Relaxed structures from a DFT study of these cases:
- interstitial Cu in Ni2Al3 (P-3m1)
- Cu on Al's site in Ni2Al3 (P-3m1)
- Cu on Ni's site in Ni2Al3 (P-3m1)

They can include metastable forms and reference structures, such as a clean host or a free molecule. Learned potentials proposed many of the starting structures, and made any amorphous part.

A periodic cell (Al108CuNi72), relaxed in r2SCAN:
181
Lattice="0 0 14.5981 0 13.878 4.866 -12.0187 6.939 -4.866" pbc="T T T"
Al -8.003 4.621 -3.163
Al -9.944 8.137 -3.175
Al -9.944 5.741 -1.691
Ni -2.013 1.162 -0.727
Ni -8.005 4.622 -0.708
Ni -4.006 4.625 -0.711
Ni -10.047 8.077 -0.724
Ni -6.01 8.097 -0.71
Ni -8.011 11.564 -0.71
Ni -10.017 15.035 -0.711
Al -6.009 3.47 0
Al -8.013 6.944 0.004
Al -4.007 6.938 0
Al -10.012 10.406 0.004
Al -8.013 13.878 0
Ni -4.013 2.317 0.708
Ni -10.005 5.777 0.727
Ni -6.01 5.782 0.711
Ni -8.009 9.254 0.715
Ni -10.017 12.721 0.711
Al -2.075 1.198 1.691
Al -8.008 4.623 1.717
Al -4.006 4.629 1.711
Al 0 4.637 1.703
Al -10 8.104 1.716
Al -6.008 8.093 1.712
Al -2.004 8.095 1.71
Al -8.014 11.567 1.712
Al -4.01 11.563 1.709
Al -10.013 15.033 1.711
Al -6.01 15.034 1.71
Cu 0 0 2.433
Al -4.015 2.318 3.163
Al 0 2.396 3.175
Al -10.017 5.783 3.158
Al -6.009 5.783 3.156
Al -2.006 5.784 3.155
Al -4.004 9.25 3.154
Al -8.009 9.254 3.157
Al -10.015 12.722 3.156
Al -6.01 12.724 3.154
Al -8.012 16.188 3.155
Ni -1.972 1.138 4.142
Ni 0 11.553 4.139
Ni -8.013 4.626 4.156
Ni -4.007 4.625 4.156
Ni 0 4.634 4.158
Ni -10.014 8.096 4.155
Ni -6.008 8.096 4.154
Ni -2.002 8.096 4.155
Ni -8.011 11.566 4.154
Ni -4.01 11.563 4.151
Ni -10.017 15.034 4.156
Ni -6.008 15.035 4.155
Al -6.012 3.471 4.865
Al -2.007 3.467 4.87
Al -8.01 6.939 4.866
Al -4.006 6.939 4.866
Al 0 6.939 4.866
Al -10.015 10.41 4.866
Al -6.012 10.407 4.867
Al -2.007 10.411 4.862
Al -8.012 13.879 4.866
Al -4.006 13.873 4.862
Al -10.02 17.345 4.87
Al 0 0 5.01
Ni -4.01 2.315 5.581
Ni 0 2.325 5.593
Ni -10.014 5.782 5.577
Ni -6.008 5.782 5.578
Ni -2.002 5.782 5.577
Ni 0 9.244 5.574
Ni -8.013 9.252 5.576
Ni -4.007 9.253 5.576
Ni -10.016 12.724 5.578
Ni -6.009 12.72 5.576
Ni -1.972 12.74 5.59
Ni -8.013 16.192 5.577
Al -2.018 1.165 6.582
Al -8.009 4.624 6.575
Al -4.004 4.628 6.578
Al 0 4.631 6.583
Al -10.017 8.095 6.574
Al -6.009 8.095 6.576
Al -2.006 8.094 6.577
Al 0 11.482 6.557
Al -8.012 11.566 6.576
Al -4.015 11.56 6.569
Al -10.013 15.035 6.578
Al -6.012 15.033 6.577
Al -4.01 2.315 8.023
Al 0 2.312 8.025
Al -10 5.774 8.016
Al -6.008 5.785 8.02
Al -2.004 5.783 8.022
Al -4.006 9.249 8.021
Al 0 9.241 8.029
Al -8.008 9.255 8.015
Al -10.013 12.721 8.02
Al -6.012 12.723 8.021
Al -2.075 12.68 8.041
Al -8.012 16.19 8.022
Ni -2.005 1.157 9.021
Ni -8.009 4.624 9.017
Ni -4.008 4.627 9.02
Ni 0 4.626 9.022
Ni -10.005 8.101 9.005
Ni -6.01 8.096 9.021
Ni -2.002 8.095 9.022
Ni -8.013 11.564 9.021
Ni -4.013 11.561 9.024
Ni 0 11.601 9.008
Ni -10.016 15.032 9.02
Ni -6.009 15.036 9.022
Al 0 0 9.732
Al -6.007 3.468 9.733
Al -2.004 3.471 9.732
Al -8.013 6.934 9.728
Al -4.007 6.94 9.732
Al 0 6.936 9.731
Al -10.02 10.411 9.728
Al -6.009 10.409 9.732
Al -1.999 10.406 9.736
Al -8.012 13.877 9.732
Al -4.006 13.883 9.736
Al -10.015 17.346 9.732
Ni -4.006 2.313 10.442
Ni 0 2.315 10.443
Ni -6.01 5.781 10.442
Ni -2.003 5.785 10.444
Ni 0 9.248 10.447
Ni -8.005 9.256 10.44
Ni -4.006 9.253 10.443
Ni -10.017 12.722 10.442
Ni -6.008 12.721 10.443
Ni -8.011 16.19 10.444
Ni -10.047 5.801 10.456
Ni -2.013 12.716 10.459
Al -2.002 1.156 11.44
Al -4.006 4.627 11.442
Al 0 4.63 11.441
Al -6.007 8.094 11.443
Al -2.006 8.096 11.444
Al 0 11.547 11.448
Al -8.012 11.568 11.443
Al -4.011 11.562 11.449
Al -10.015 15.034 11.442
Al -6.01 15.032 11.444
Al -4.011 2.316 12.881
Al 0 2.331 12.882
Al -6.007 5.784 12.887
Al -2.006 5.782 12.886
Al 0 9.248 12.889
Al -8.003 9.257 12.895
Al -4.006 9.251 12.888
Al -10.013 12.723 12.887
Al -6.01 12.722 12.888
Al -2.002 12.722 12.891
Al -8.014 16.189 12.886
Ni 0 4.63 13.883
Ni -2.003 8.093 13.886
Ni -4.006 11.565 13.888
Ni 0 11.563 13.887
Ni -6.011 15.036 13.886
Al 0 0 14.454
Al -1.999 3.472 14.594
Al 0 6.942 14.599
Al -6.007 10.41 14.597
Al -2.004 10.407 14.598
Al -4.008 13.878 14.598
Al -10.012 17.35 14.594
Ni 0 2.277 15.322
Ni -2.002 5.783 15.308
Ni -4.008 9.251 15.311
Ni 0 9.252 15.308
Ni -6.011 12.721 15.311
Ni -2.005 12.721 15.309
Ni -8.011 16.192 15.308
Al 0 11.566 16.306
Al 0 9.247 17.747
Al -2.018 12.713 17.748

A periodic cell (Al107CuNi72), relaxed in r2SCAN:
180
Lattice="0 0 14.5981 0 13.878 4.866 -12.0187 6.939 -4.866" pbc="T T T"
Al -8.018 4.629 -3.157
Al -10.065 8.067 -3.175
Al -10.006 5.777 -1.707
Ni -2.016 1.164 -0.719
Ni -8.008 4.624 -0.708
Ni -4.007 4.627 -0.711
Ni -10.02 8.093 -0.714
Ni -6.011 8.096 -0.711
Ni -8.013 11.563 -0.711
Ni -10.016 15.034 -0.711
Cu 0 0 0
Al -6.005 3.467 0.001
Al -2.003 3.469 0
Al -8.013 6.938 0.002
Al -4.006 6.939 0
Al -10.016 10.409 0.002
Al -6.009 10.409 0
Al -8.013 13.878 0
Al -10.016 17.348 0
Ni -4.005 2.312 0.715
Ni -10.016 5.782 0.713
Ni -6.009 5.782 0.712
Ni -8.013 9.252 0.709
Ni -10.016 12.723 0.712
Al -1.954 1.128 1.691
Al -8.012 4.626 1.713
Al -4.005 4.622 1.712
Al 0 4.62 1.709
Al -10.016 8.095 1.71
Al -6.008 8.095 1.711
Al -2.003 8.096 1.712
Al -8.012 11.567 1.711
Al -3.989 11.575 1.718
Al -10.018 15.037 1.712
Al -6.008 15.035 1.712
Al -3.989 2.303 3.148
Al 0 2.324 3.159
Al -10.016 5.783 3.156
Al -6.008 5.783 3.155
Al -2.003 5.782 3.154
Al -8.012 9.252 3.153
Al -4.005 9.256 3.154
Al -10.015 12.723 3.155
Al -6.006 12.72 3.154
Al -8.013 16.192 3.154
Ni 0 11.55 4.147
Ni -1.999 1.154 4.152
Ni -8.013 4.626 4.157
Ni -4.005 4.624 4.155
Ni 0 4.631 4.158
Ni -10.016 8.096 4.153
Ni -6.009 8.096 4.154
Ni -2.003 8.094 4.155
Ni -8.011 11.565 4.154
Ni -4.005 11.566 4.152
Ni -10.017 15.036 4.155
Ni -6.01 15.035 4.155
Al 0 0 4.863
Al -6.009 3.47 4.866
Al -2.002 3.47 4.868
Al -8.013 6.94 4.864
Al -4.006 6.939 4.866
Al 0 6.944 4.867
Al -10.015 10.408 4.864
Al -6.005 10.411 4.865
Al -2.003 10.409 4.866
Al -8.012 13.878 4.866
Al -4.006 13.878 4.866
Al -10.015 17.348 4.868
Ni -4.006 2.313 5.575
Ni 0 2.313 5.579
Ni -10.02 5.785 5.581
Ni -6.011 5.782 5.577
Ni -2.003 5.784 5.578
Ni -8.008 9.254 5.574
Ni -4.007 9.251 5.577
Ni 0 9.254 5.581
Ni -10.017 12.72 5.577
Ni -6.01 12.721 5.577
Ni -2.016 12.714 5.585
Ni -8.011 16.191 5.578
Al -2.003 1.156 6.576
Al -8.029 4.636 6.584
Al -4.007 4.628 6.577
Al 0 4.627 6.58
Al -10.006 8.101 6.573
Al -6.01 8.096 6.578
Al -2 8.098 6.578
Al -8.013 11.564 6.578
Al -4.001 11.568 6.575
Al 0 11.622 6.557
Al -10.015 15.033 6.577
Al -6.006 15.036 6.578
Al -4.007 2.313 8.019
Al 0 2.313 8.022
Al -10.065 5.811 8.041
Al -6.013 5.781 8.02
Al -2.004 5.784 8.021
Al -8.018 9.249 8.023
Al -4.006 9.253 8.02
Al 0 9.271 8.014
Al -10.018 12.719 8.02
Al -6.008 12.721 8.02
Al -2.013 12.716 8.025
Al -8.012 16.189 8.021
Ni -2.003 1.157 9.019
Ni -8.014 4.627 9.018
Ni -4.007 4.626 9.02
Ni 0 4.626 9.023
Ni -10.003 8.103 9.013
Ni -6.008 8.096 9.021
Ni -2.002 8.097 9.021
Ni -8.012 11.566 9.021
Ni -4.01 11.563 9.024
Ni 0 11.57 9.018
Ni -10.016 15.033 9.02
Ni -6.008 15.035 9.021
Al 0 0 9.735
Al -6.013 3.472 9.731
Al -2.003 3.469 9.73
Al -8.013 6.939 9.732
Al -4.006 6.939 9.732
Al 0 6.939 9.732
Al -10.016 10.408 9.732
Al -6.013 10.406 9.734
Al -2.003 10.409 9.734
Al -8.013 13.878 9.732
Al -4.006 13.877 9.734
Al -10.016 17.347 9.73
Ni -4.01 2.315 10.44
Ni 0 2.308 10.447
Ni -6.008 5.782 10.444
Ni -2.002 5.781 10.443
Ni -8.014 9.251 10.447
Ni -4.007 9.252 10.444
Ni 0 9.252 10.441
Ni -10.016 12.723 10.444
Ni -6.01 12.721 10.444
Ni -2.003 12.721 10.445
Ni -8.013 16.193 10.443
Ni -10.003 5.775 10.451
Al -2.013 1.162 11.439
Al -4.006 4.625 11.444
Al -6.013 8.097 11.444
Al -2.004 8.094 11.443
Al -8.013 11.561 11.444
Al -4.007 11.565 11.446
Al 0 11.565 11.442
Al -10.016 15.035 11.444
Al -6.011 15.034 11.443
Al 0 4.607 11.45
Al -4.001 2.31 12.889
Al 0 2.256 12.907
Al -6.01 5.782 12.886
Al -2 5.78 12.886
Al -8.029 9.242 12.88
Al -4.007 9.25 12.887
Al 0 9.251 12.885
Al -10.016 12.721 12.886
Al -6.011 12.722 12.887
Al -2.003 12.722 12.888
Al -8.013 16.195 12.886
Ni 0 4.624 13.884
Ni -2.003 8.094 13.886
Ni -4.006 11.565 13.889
Ni 0 11.565 13.885
Ni -6.01 15.035 13.886
Al 0 6.934 14.597
Al -2.002 10.408 14.596
Al -4.006 13.879 14.596
Ni 0 2.328 15.317
Ni -2.003 5.784 15.31
Ni 0 9.247 15.306
Ni -4.005 9.254 15.309
Ni -6.008 12.721 15.309
Ni -1.999 12.724 15.313
Ni -8.012 16.19 15.31
Al 0 11.554 16.305
Al 0 9.258 17.755
Al -1.954 12.75 17.773

A periodic cell (Al107CuNi72), relaxed in r2SCAN:
180
Lattice="0 0 14.5981 0 13.878 4.866 -12.0187 6.939 -4.866" pbc="T T T"
Al -10.114 8.152 -3.119
Al -10 5.791 -1.717
Ni -8.009 4.624 -0.711
Ni -4.007 4.627 -0.713
Ni -9.98 8.075 -0.691
Ni -6.006 8.093 -0.711
Ni -8.02 11.561 -0.712
Ni -10.016 15.039 -0.711
Al -10.049 10.389 -0.09
Al -6.005 3.466 0.004
Al -8.006 6.935 0.013
Al -4.001 6.937 0.004
Al -6.014 10.407 -0.001
Al -8.016 13.874 -0.001
Al -10.015 17.353 0.004
Ni -3.997 2.313 0.714
Ni -10.023 5.786 0.71
Ni -6.004 5.78 0.712
Ni -8.019 9.256 0.71
Ni -10.015 12.714 0.71
Al -1.905 1.213 1.748
Al 0 4.513 1.748
Al -8.014 4.626 1.711
Al -3.996 4.62 1.714
Al -10.026 8.101 1.713
Al -6.011 8.097 1.711
Al -2.004 8.097 1.711
Al -8.024 11.558 1.707
Al -4.009 11.565 1.711
Al -10.015 15.033 1.711
Al -6.01 15.032 1.711
Al -8.012 18.502 1.711
Cu 0 2.313 3.135
Al -1.988 5.791 3.149
Al -10.015 5.784 3.154
Al -6.004 5.779 3.154
Al -8.013 9.25 3.154
Al -4.006 9.253 3.155
Al -10.018 12.722 3.154
Al -6.011 12.72 3.154
Al -8.011 16.19 3.155
Ni -8.011 4.625 4.154
Ni -3.999 4.622 4.154
Ni 0 4.667 4.175
Ni -10.015 8.095 4.156
Ni -6.007 8.095 4.154
Ni -2.003 8.1 4.155
Ni -8.014 11.564 4.155
Ni -4.008 11.567 4.156
Ni 0 11.564 4.153
Ni -10.015 15.037 4.154
Ni -6.008 15.032 4.156
Ni -2.009 15.031 4.156
Al 0 0.039 4.776
Al -1.97 3.45 4.776
Al -6.004 3.468 4.865
Al -8.01 6.938 4.864
Al -4.003 6.935 4.865
Al 0 6.946 4.879
Al -10.016 10.408 4.865
Al -6.01 10.408 4.866
Al -2.004 10.414 4.87
Al -8.013 13.878 4.866
Al -3.999 13.882 4.89
Al -10.017 17.353 4.865
Ni -4 2.317 5.576
Ni 0 2.313 5.588
Ni -10.014 5.782 5.577
Ni -6.007 5.781 5.576
Ni -2.004 5.775 5.576
Ni -8.011 9.251 5.577
Ni -4.006 9.251 5.578
Ni 0 9.258 5.578
Ni -10.016 12.723 5.577
Ni -6.009 12.721 5.577
Ni -1.999 12.73 5.58
Ni -8.013 16.192 5.578
Al -1.993 1.162 6.579
Al -8.01 4.626 6.577
Al -3.994 4.619 6.573
Al 0 4.614 6.579
Al -10.01 8.093 6.577
Al -6.008 8.093 6.577
Al -2.004 8.094 6.577
Al -8.014 11.564 6.578
Al -4.007 11.563 6.577
Al 0 11.577 6.58
Al -10.017 15.037 6.577
Al -6.012 15.035 6.577
Al -4.005 2.311 8.02
Al 0 2.313 8.018
Al -10.01 5.783 8.022
Al -6.007 5.781 8.02
Al -2.001 5.783 8.02
Al -8.01 9.247 8.022
Al -4.007 9.251 8.021
Al 0 9.258 8.02
Al -10.019 12.726 8.022
Al -6.011 12.721 8.021
Al -2.018 12.73 8.015
Al -8.013 16.19 8.021
Al -4.006 16.174 8.015
Ni -2.004 1.156 9.022
Ni -8.011 4.628 9.022
Ni -4.005 4.625 9.021
Ni 0 4.627 9.022
Ni -10.01 8.092 9.022
Ni -6.011 8.093 9.022
Ni -2.003 8.098 9.02
Ni -8.011 11.566 9.019
Ni -4.01 11.563 9.021
Ni 0 11.574 9.02
Ni -10.018 15.035 9.022
Ni -6.013 15.032 9.021
Ni -2.039 15.014 9.041
Al 0 0 9.732
Al -6.009 3.469 9.732
Al -2.003 3.469 9.732
Al -4.006 6.939 9.732
Al 0 6.942 9.73
Al -10.014 10.41 9.712
Al -6.014 10.405 9.736
Al -2.002 10.414 9.731
Al -8.017 13.876 9.736
Al -4.013 13.874 9.745
Al -10.015 17.348 9.732
Al -8.019 6.943 9.756
Ni -4.007 2.312 10.443
Ni 0 2.313 10.439
Ni -10.02 5.791 10.446
Ni -6.009 5.782 10.443
Ni -2.003 5.784 10.443
Ni -8.022 9.252 10.446
Ni -4.005 9.253 10.444
Ni 0 9.255 10.442
Ni -10.021 12.713 10.446
Ni -6.014 12.719 10.444
Ni -1.996 12.725 10.442
Ni -8.011 16.191 10.444
Al -4.005 4.625 11.444
Al 0 4.632 11.443
Al -6.007 8.096 11.443
Al -2.002 8.098 11.443
Al -8.022 11.559 11.446
Al -4.004 11.565 11.443
Al 0 11.579 11.439
Al -10.014 15.036 11.443
Al -6.008 15.036 11.443
Al 0 2.313 12.865
Al -6.008 5.782 12.887
Al -2 5.787 12.888
Al -8.012 9.235 12.881
Al -4.005 9.251 12.887
Al 0 9.254 12.886
Al -10.031 12.73 12.881
Al -6.015 12.718 12.886
Al -2.004 12.723 12.886
Al -8.013 16.192 12.887
Ni 0 4.632 13.888
Ni -2.001 8.096 13.888
Ni -4.008 11.564 13.886
Ni 0 11.566 13.887
Ni -6.011 15.034 13.886
Al -2.005 3.471 14.578
Al 0 6.931 14.622
Al -2.003 10.409 14.598
Al -4.008 13.877 14.596
Ni 0 2.313 15.23
Ni -1.998 5.774 15.312
Ni -4.008 9.252 15.31
Ni 0 9.252 15.309
Ni -6.012 12.72 15.308
Ni -2.004 12.721 15.309
Ni -8.013 16.19 15.31
Al 0 11.567 16.31
Al -2.008 15.032 16.309
Al 0 9.254 17.753
Al -2.009 12.722 17.754
Al -4.009 16.186 17.754
Al 0 13.876 19.444

A periodic cell (Al108CuNi71), relaxed in r2SCAN:
180
Lattice="0 0 14.5981 0 13.878 4.866 -12.0187 6.939 -4.866" pbc="T T T"
Al -8.012 4.627 -3.156
Al -9.967 8.068 -3.143
Ni -1.993 1.162 -0.701
Ni -8.014 4.625 -0.712
Ni -4.021 4.635 -0.716
Ni -10.017 8.096 -0.715
Ni -6.009 8.097 -0.712
Ni -8.011 11.566 -0.712
Ni -10.015 15.034 -0.712
Al -8.014 6.94 -0.003
Al -4.007 6.942 0.003
Al -10.015 10.409 0.004
Al -6.008 10.409 0.002
Al -8.011 13.879 0.002
Al -10.014 17.345 0.003
Ni -4.005 2.313 0.711
Ni -10.016 5.783 0.712
Ni -6.011 5.784 0.71
Ni -8.013 9.252 0.712
Ni -10.016 12.721 0.712
Al -8.013 4.627 1.711
Al -4.008 4.627 1.708
Al 0 4.682 1.723
Al -10.014 8.095 1.712
Al -6.011 8.096 1.711
Al -2.003 8.095 1.71
Al -8.013 11.565 1.712
Al -4.009 11.563 1.71
Al -10.016 15.033 1.711
Al -6.012 15.033 1.71
Al -4.015 2.322 3.158
Al 0 2.313 3.188
Al -10.016 5.783 3.155
Al -6.011 5.783 3.154
Al -2.015 5.785 3.158
Al -8.013 9.252 3.155
Al -4.006 9.251 3.154
Al -10.016 12.721 3.155
Al -6.011 12.72 3.154
Al -8.014 16.192 3.154
Al -10.019 19.649 3.158
Ni 0 11.548 4.15
Ni -2.002 1.157 4.151
Ni -8.013 4.626 4.154
Ni -4.008 4.627 4.154
Ni 0 4.625 4.151
Ni -10.015 8.095 4.155
Ni -6.01 8.096 4.154
Ni -2.004 8.095 4.154
Ni -8.013 11.565 4.155
Ni -4.007 11.564 4.153
Ni -10.016 15.034 4.154
Ni -6.01 15.035 4.153
Al 0 -0.001 4.87
Al -6.011 3.47 4.868
Al -2.004 3.47 4.87
Al -8.012 6.939 4.865
Al -4.007 6.94 4.868
Al 0 6.938 4.863
Al -10.015 10.409 4.868
Al -6.01 10.408 4.866
Al -2.005 10.406 4.869
Al -8.013 13.878 4.866
Al -4.01 13.876 4.857
Al -10.015 17.346 4.868
Al -6.012 17.347 4.869
Ni -4.006 2.313 5.578
Ni 0 2.313 5.589
Ni -10.015 5.783 5.579
Ni -6.009 5.782 5.577
Ni -2.003 5.782 5.578
Ni 0 9.25 5.576
Ni -8.012 9.251 5.579
Ni -4.007 9.252 5.577
Ni -10.016 12.722 5.579
Ni -6.009 12.722 5.576
Ni -2.002 12.723 5.577
Ni -8.013 16.191 5.577
Al -8.01 4.624 6.576
Al -4.006 4.626 6.578
Al 0 4.627 6.578
Al -10.012 8.094 6.578
Al -6.007 8.094 6.576
Al -2.003 8.094 6.577
Al -8.011 11.566 6.576
Al -4.006 11.566 6.576
Al 0 11.563 6.574
Al -10.016 15.038 6.576
Al -6.009 15.034 6.576
Al -2.052 15.007 6.589
Al -4.006 2.313 8.021
Al 0 2.313 8.021
Al -6.008 5.781 8.02
Al -2.003 5.782 8.021
Al -8.003 9.252 8.019
Al -4.005 9.253 8.02
Al 0 9.25 8.02
Al -10.011 12.73 8.019
Al -6.004 12.725 8.019
Al -2 12.71 8.024
Al -8.011 16.192 8.02
Ni -2.004 1.156 9.021
Ni -8.012 4.625 9.02
Ni -4.006 4.626 9.021
Ni 0 4.627 9.021
Ni -10.025 8.101 9.031
Ni -6.009 8.096 9.02
Ni -2.003 8.095 9.02
Ni -7.997 11.574 9.016
Ni -4.005 11.564 9.02
Ni 0 11.563 9.02
Ni -10.015 15.035 9.02
Ni -6.009 15.036 9.02
Al 0 -0.001 9.734
Al -6.009 3.469 9.732
Al -2.004 3.47 9.734
Al -8.009 6.937 9.723
Al -4.006 6.939 9.732
Al 0 6.94 9.731
Al -9.984 10.427 9.679
Al -6.006 10.408 9.735
Al -2.003 10.407 9.734
Al -8.011 13.881 9.735
Al -4.005 13.879 9.729
Al -10.015 17.348 9.732
Ni -4.006 2.312 10.445
Ni 0 2.313 10.437
Ni -10.016 5.784 10.443
Ni -6.009 5.783 10.442
Ni -2.002 5.783 10.445
Ni -8.014 9.252 10.443
Ni -4.006 9.252 10.443
Ni 0 9.253 10.443
Ni -10.017 12.72 10.443
Ni -6.007 12.723 10.442
Ni -2.002 12.722 10.444
Ni -8.012 16.191 10.443
Al -4.008 4.627 11.442
Al 0 4.63 11.444
Al -6.01 8.095 11.442
Al -2.003 8.099 11.442
Al -8.011 11.566 11.44
Al -4.005 11.566 11.443
Al 0 11.565 11.444
Al -10.016 15.034 11.442
Al -6.008 15.035 11.443
Al -2.004 15.034 11.444
Al 0 2.313 12.856
Al -6.015 5.786 12.885
Al -2.007 5.791 12.885
Al -8.004 9.261 12.89
Al -4.007 9.253 12.886
Al 0 9.254 12.886
Al -10.004 12.724 12.89
Al -6.008 12.722 12.886
Al -2.003 12.722 12.888
Al -8.012 16.19 12.886
Al -10.011 19.653 12.885
Ni 0 4.615 13.897
Ni -2.004 8.096 13.886
Ni -4.006 11.565 13.887
Ni 0 11.565 13.887
Ni -6.009 15.035 13.887
Al -2.034 3.488 14.545
Al 0 6.943 14.589
Al -2.003 10.409 14.598
Al -4.007 13.878 14.598
Cu 0 2.313 15.313
Ni -2.002 5.781 15.309
Ni -4.006 9.252 15.31
Ni 0 9.252 15.308
Ni -6.01 12.721 15.309
Ni -2.004 12.722 15.311
Ni -8.012 16.191 15.31
Al 0 11.563 16.308
Al -2.007 15.033 16.31
Al 0 9.246 17.751
Al -2.008 12.714 17.751
Al -4.016 16.191 17.751
Al 0 13.842 19.411
